Relaxed structures: In0.0625Al0.8125Ga0.125As0.9375Sb0.0625/GaAs on AlAs0.9375Sb0.0625(001)

Each layer is strained to the substrate's lattice, and an alloy is one quasirandom cell.

Bulk In0.0625Al0.8125Ga0.125As0.9375Sb0.0625, strained in its (001) plane (13 Al, 15 As, 2 Ga, 1 In and 1 Sb atoms), relaxed in r2SCAN+rVV10:
32
Lattice="8.0568 0 0 0 8.0568 0 0 0 11.4834" pbc="T T T"
In 0.001 0.001 0.717
Al 0.003 4.029 0.71
Al 4.027 4.044 0.691
Al 4.026 8.04 0.691
As 2.029 4.049 2.126
As 6.029 4.047 2.123
As 2.128 8.033 2.211
As 5.928 8.034 2.21
Al 2.128 2.029 3.527
Al 5.93 2.029 3.526
Al 2.032 6.026 3.617
Al 6.024 6.025 3.616
Sb 0 2.019 5.022
As 0 6.039 5.027
As 4.028 6.031 5.049
As 4.029 2.025 5.053
Al 4.029 4.032 6.461
Al -0.001 4.125 6.549
Ga 0 7.978 6.535
Al 4.03 8.053 6.462
As 2.046 4.048 7.9
As 6.011 4.043 7.902
As 2.034 8.038 7.919
As 6.023 8.041 7.922
Ga 2.028 2.025 9.307
Al 6.027 2.026 9.307
Al 2.043 6.03 9.335
Al 6.014 6.03 9.33
As 8.054 2.108 10.682
As 0 5.947 10.682
As 4.03 2.012 10.764
As 4.029 6.044 10.763

A superlattice of the two layers (20 Al, 46 As, 26 Ga, 2 In and 2 Sb atoms), relaxed in r2SCAN:
96
Lattice="8.0568 0 0 0 8.0568 0 0 0 34.0488" pbc="T T T"
Al 4.029 4.053 0.718
Al 4.029 8.029 0.715
In 0 0.001 0.76
Al 0 4.031 0.751
As 2.033 4.053 2.151
As 6.025 4.053 2.151
As 2.135 8.03 2.237
As 5.923 8.03 2.238
Al 2.133 2.03 3.543
Al 5.924 2.03 3.543
Al 2.034 6.026 3.64
Al 6.022 6.026 3.64
Sb 0 2.021 5.027
As 0 6.04 5.041
As 4.029 2.027 5.07
As 4.027 6.031 5.068
Al 4.029 4.032 6.473
Ga 0 7.982 6.539
Al 4.03 8.054 6.471
Al 8.056 4.124 6.555
As 2.044 4.048 7.903
As 6.012 4.043 7.906
As 2.033 8.039 7.921
As 6.024 8.043 7.923
Ga 2.027 2.025 9.305
Al 6.027 2.026 9.304
Al 2.041 6.032 9.331
Al 6.015 6.032 9.326
As 8.053 2.107 10.676
As 8.056 5.95 10.675
As 4.031 2.012 10.756
As 4.029 6.046 10.75
In 0 0.002 12.193
Al 0.002 4.029 12.177
Al 4.027 4.046 12.154
Al 4.026 8.04 12.16
As 6.026 4.048 13.58
As 2.031 4.05 13.583
As 2.132 8.033 13.68
As 5.923 8.033 13.679
Al 2.136 2.036 14.981
Al 5.921 2.035 14.98
Al 2.033 6.019 15.075
Al 6.023 6.019 15.074
Sb 0 2.015 16.455
As 4.029 2.035 16.509
As -0.001 6.036 16.468
As 4.028 6.02 16.498
Ga 4.028 4.036 17.932
Ga 4.029 8.048 17.897
Ga 0 4.108 17.969
Ga 0 7.972 17.96
As 2.023 4.047 19.348
As 6.033 4.047 19.348
As 2.029 8.036 19.332
As 6.028 8.036 19.333
Ga 2.013 2.011 20.721
Ga 6.044 2.011 20.721
Ga 2.033 6.044 20.757
Ga 6.024 6.044 20.757
As 0 2.012 22.125
As 4.029 2.013 22.128
As 0 6.044 22.133
As 4.029 6.043 22.168
Ga 0 0.001 23.53
Ga 4.029 0.007 23.544
Ga 0 4.026 23.53
Ga 4.029 4.021 23.544
As 2.01 0.003 24.934
As 6.047 0.003 24.934
As 2.011 4.025 24.938
As 6.047 4.025 24.938
Ga 2.011 2.011 26.336
Ga 6.047 2.011 26.336
Ga 2.012 6.045 26.333
Ga 6.046 6.045 26.333
As 0 2.011 27.739
As 4.029 2.006 27.727
As 0 6.045 27.74
As 4.029 6.051 27.727
Ga 0 0.002 29.146
Ga 4.029 0.001 29.142
Ga 0 4.026 29.135
Ga 4.029 4.028 29.106
As 2.014 0.003 30.549
As 6.043 0.003 30.549
As 2.031 4.024 30.513
As 6.026 4.024 30.513
Ga 2.034 2.03 31.939
Ga 6.023 2.03 31.939
Ga 2.023 6.026 31.922
Ga 6.034 6.026 31.922
As 0 2.113 33.302
As 0 5.947 33.297
As 4.029 6.04 33.338
As 4.029 2.015 33.386
